Relaxed structures from a DFT study of rutile TiO2 with 1 Al for Ti and 1 F for O in 8 formula units; lowest arrangement found, (101) film clamped to the lattice of RuO2

They can include metastable forms, forms that only their symmetry keeps from distorting, and reference structures, such as a clean host or a free molecule. Many lattices were held, and may come from another functional. Learned potentials proposed many of the starting structures, and made any amorphous part.

A crystal, started in the rutile structure (1 Al, 1 F, 15 O and 7 Ti atoms), relaxed in PBEsol while clamped as a (101) film:
24
Lattice="4.6399 4.5001 -0.1436 4.5648 -4.4321 -0.1497 -4.8792 -0.0311 -5.7415" pbc="T T T"
Ti -0.153 -4.319 -5.867
F 2.885 -1.293 -5.881
O 1.171 1.34 -5.923
Ti -0.281 0.002 -5.823
O -3.38 1.357 -5.724
Ti 2.124 2.271 -4.599
O 3.536 0.943 -4.517
Al 2.071 -2.215 -4.444
O 0.677 -0.905 -4.427
O -1.084 0.925 -4.357
O 0.692 3.57 -4.432
O 3.013 -1.305 -3.061
Ti 4.409 -0.007 -3.056
O 1.261 -3.131 -3.005
O 1.295 1.323 -2.978
O 3.045 3.158 -3.029
Ti -0.198 -0.047 -2.941
Ti 2.169 2.179 -1.668
Ti 2.151 -2.276 -1.639
O 5.409 -0.864 -1.625
O 3.672 0.961 -1.554
O 3.637 -3.539 -1.543
O 0.78 -0.9 -1.466
O 3.164 -1.289 -0.108

A crystal, started in the rutile structure (1 Al, 1 F, 15 O and 7 Ti atoms), relaxed in r2SCAN+rVV10 while clamped as a (101) film:
24
Lattice="4.6299 4.4972 -0.1518 4.5626 -4.4348 -0.1557 -4.8595 -0.0288 -5.7469" pbc="T T T"
Ti -0.14 -4.321 -5.879
F 2.892 -1.299 -5.893
O 1.18 1.337 -5.942
Ti -0.267 0.007 -5.834
O -3.365 1.359 -5.729
Ti 2.129 2.267 -4.608
Al 2.077 -2.219 -4.455
O 3.538 0.938 -4.536
O 0.69 -0.907 -4.437
O -1.077 0.928 -4.369
O 0.696 3.566 -4.445
O 3.015 -1.309 -3.078
Ti 4.415 -0.008 -3.071
O 1.27 -3.129 -3.019
Ti -0.186 -0.048 -2.95
O 1.3 1.324 -2.982
O 3.045 3.156 -3.041
Ti 2.171 2.181 -1.666
O 3.637 -3.544 -1.554
Ti 2.161 -2.272 -1.646
O 5.407 -0.867 -1.635
O 3.67 0.959 -1.566
O 0.782 -0.902 -1.468
O 3.159 -1.293 -0.111

A crystal, started in the rutile structure (1 Al, 1 F, 15 O and 7 Ti atoms), relaxed in LDA while clamped as a (101) film:
24
Lattice="4.594 4.4583 -0.1514 4.5349 -4.4022 -0.1559 -4.8361 -0.0281 -5.6892" pbc="T T T"
O 1.162 1.319 -5.883
Ti -0.151 -4.298 -5.823
F 2.865 -1.285 -5.847
Ti -0.271 0.006 -5.781
O -3.351 1.342 -5.673
Ti 2.103 2.243 -4.559
O 3.507 0.931 -4.492
Al 2.059 -2.203 -4.411
O 0.673 -0.908 -4.394
O 0.676 3.529 -4.401
O -1.076 0.921 -4.323
O 1.256 -3.115 -2.983
O 2.992 -1.295 -3.044
Ti 4.395 0.005 -3.042
O 1.283 1.303 -2.961
O 3.009 3.128 -3.012
Ti -0.192 -0.047 -2.921
Ti 2.16 -2.241 -1.624
O 5.365 -0.87 -1.618
Ti 2.148 2.156 -1.649
O 3.613 -3.516 -1.538
O 0.77 -0.903 -1.456
O 3.642 0.953 -1.547
O 3.134 -1.281 -0.119
